Relaxed crystal structures

Cu13Si2 (P-1), relaxed in r2SCAN:
{"group": "P-1", "cell": {"a": 4.388, "b": 6.223, "c": 6.746, "alpha": 71.04, "beta": 83.99, "gamma": 89.42}, "sites": [["Cu", "1a", 0, 0, 0], ["Cu", "2i", 0.1363, 0.2574, 0.2096], ["Cu", "2i", 0.2011, 0.3995, 0.807], ["Cu", "2i", 0.2632, 0.528, 0.3997], ["Cu", "2i", 0.334, 0.6632, 0.9968], ["Cu", "2i", 0.386, 0.8036, 0.5933], ["Cu", "2i", 0.4668, 0.9306, 0.1982], ["Si", "2i", 0.0751, 0.1415, 0.6084]]}

Er2Cu3Si (Pmm2), relaxed in r2SCAN:
{"group": "Pmm2", "cell": {"a": 3.503, "b": 4.097, "c": 7.352}, "sites": [["Er", "1a", 0, 0, 0], ["Er", "1b", 0, 0.5, 0.4898], ["Cu", "1c", 0.5, 0, 0.3323], ["Cu", "1c", 0.5, 0, 0.667], ["Cu", "1d", 0.5, 0.5, 0.1517], ["Si", "1d", 0.5, 0.5, 0.8247]]}
